Relaxed structures from a DFT study of interstitial O in amorphous In-Ga-Zn oxide (In:Ga:Zn = 4:2:3)

They can include metastable forms and reference structures, such as a clean host or a free molecule. Learned potentials proposed many of the starting structures, and made any amorphous part.

A periodic cell (Ga16In32O97Zn24, charge -2), relaxed in HSE06:
169
Lattice="12.9054 0 0 0 12.9054 0 0 0 12.9054" pbc="T T T"
Zn 9.166 3.618 0.004
O 12.005 12.112 0.045
O 9.431 1.614 0.141
O 11.13 4.079 0.104
Ga 11.351 5.909 0.056
O 0.19 6.554 0.306
O 8.946 10.564 0.438
O 2.554 4.314 0.625
In 0.295 8.661 0.62
In 9.183 8.431 0.732
O 6.625 1.076 0.91
In 11.277 1.073 0.92
O 5.229 6.278 0.946
O 7.164 8.462 1.02
In 5.925 10.192 0.987
O 2.269 8.924 1.122
O 0.499 1.333 1.165
Zn 6.25 2.986 1.163
O 10.047 6.573 1.166
O 3.423 1.837 1.345
In 10.868 10.773 1.289
Ga 3.042 0.024 1.367
O 4.535 11.872 1.415
Zn 1.614 2.91 1.547
O 7.985 3.833 1.519
Zn 8.319 0.477 1.557
Zn 3.905 5.135 1.886
O 12.71 10.15 2.048
O 10.029 12.532 2.058
O 4.922 8.899 2.418
In 6.278 7.303 2.512
O 6.942 11.381 2.52
O 5.213 3.836 2.619
Zn 3.103 8.396 2.739
O 9.835 9.205 2.652
O 12.13 5.513 2.896
O 2.734 6.315 2.926
Zn 0.838 6.472 3.002
O 11.491 1.796 3.071
Ga 8.511 3.278 3.117
Ga 5.364 12.186 3.057
O 2.396 12.882 3.096
Zn 4.206 2.199 3.156
In 10.163 6.344 3.27
In 0.542 0.904 3.373
O 8.604 1.423 3.419
O 1.161 3.049 3.436
O 8.091 6.601 3.453
In 8.257 10.131 3.498
O 5.542 0.913 3.816
In 12.002 3.695 3.832
Ga 0.024 10.156 3.843
O 9.893 4.203 3.924
O 0.415 8.154 3.895
In 10.302 0.174 4.035
O 12.276 12.1 4.024
O 4.266 11.285 4.215
O 6.788 8.881 4.291
O 5.478 6.082 4.41
O 7.309 3.443 4.577
Zn 7.116 1.436 4.71
Ga 5.53 4.204 4.654
O 3.31 8.411 4.746
O 3.904 3.219 4.79
Zn 3.544 6.483 4.778
O 9.053 11.451 4.942
Ga 2.746 12.239 4.859
In 5.024 9.595 5.088
O 11.669 9.659 5.1
O 1.398 10.822 5.164
O 10.87 6.668 5.257
In 7.286 7.122 5.321
O 1.331 0.803 5.36
Ga 12.233 7.904 5.443
In 1.978 3.522 5.465
O 12.819 3.747 5.745
Zn 8.951 4.088 5.684
O 10.909 0.592 5.96
O 2.516 5.495 6.058
In 12.705 12.291 6.159
O 8.635 8.492 6.413
In 2.211 9.285 6.404
In 10.081 10.061 6.352
O 6.367 10.863 6.424
O 8.277 5.654 6.495
Zn 7.855 12.058 6.508
O 3.539 12.705 6.462
O 7.966 1.145 6.613
O 5.819 4.054 6.622
O 0.785 7.791 6.666
O 10.078 3.179 6.933
O 4.075 9.755 6.991
O 6.182 7.519 7.111
Zn 2.305 1.042 7.222
Ga 9.839 1.397 7.174
In 9.812 6.845 7.208
O 11.145 8.344 7.318
Zn 4.733 11.539 7.372
Zn 6.944 2.595 7.544
Ga 1.671 6.331 7.452
O 11.536 11.114 7.524
O 2.526 2.994 7.567
In 11.954 3.871 7.597
In 7.125 9.354 7.702
Zn 4.338 3.597 7.831
O 8.733 10.888 7.828
O 0.744 12.877 7.908
In 6.653 5.644 7.975
O 0.487 5.264 8.332
O 1.423 9.931 8.414
In 12.355 9.376 8.533
O 10.795 5.489 8.568
O 2.794 7.1 8.693
O 10.347 0.76 8.818
O 5.465 2.16 8.8
O 7.751 3.894 8.826
Zn 10.158 11.57 9.006
O 12.685 2.595 9.073
Zn 12.322 0.691 9.214
O 5.173 4.853 9.213
O 8.188 6.745 9.171
O 5.263 11.992 9.168
O 2.856 0.829 9.258
In 1.949 11.804 9.344
Ga 4.653 0.723 9.619
In 1.738 2.861 9.633
Ga 12.277 6.006 9.728
O 0.007 7.717 9.829
O 6.803 9.461 9.793
Zn 3.819 5.956 9.95
In 9.227 5.03 10.002
In 2.021 8.53 10.067
O 11.143 10.01 10.099
In 6.473 3.328 10.436
O 3.167 10.422 10.396
O 10.16 3.241 10.526
Ga 7.343 7.791 10.48
Zn 5.205 10.557 10.548
O 0.366 12.426 10.554
O 2.884 4.263 10.684
O 9.442 12.107 10.72
In 9.513 1.241 10.89
O 7.414 1.483 10.918
O 0.066 4.691 10.948
Zn 10.781 8.337 11.046
O 10.825 6.346 11.138
O 5.942 6.899 11.186
O 4.713 1.067 11.442
Ga 11.793 3.322 11.388
O 2.933 7.063 11.45
O 8.761 8.52 11.424
In 8.291 10.632 11.415
Zn 12.264 10.916 11.431
O 1.704 2.01 11.604
O 7.948 4.627 11.645
O 11.903 1.54 11.726
O 0.926 9.605 11.692
O 6.471 11.536 11.985
Ga 6.355 0.496 12.111
In 1.671 5.499 12.082
Ga 0.668 0.517 12.206
In 3.562 2.752 12.239
O 5.471 3.65 12.306
O 4.689 9.526 12.332
Zn 6.391 5.471 12.486
Zn 4.583 7.609 12.5
In 2.748 10.335 12.552
O 11.232 8.966 12.873
O 2.121 12.283 12.854
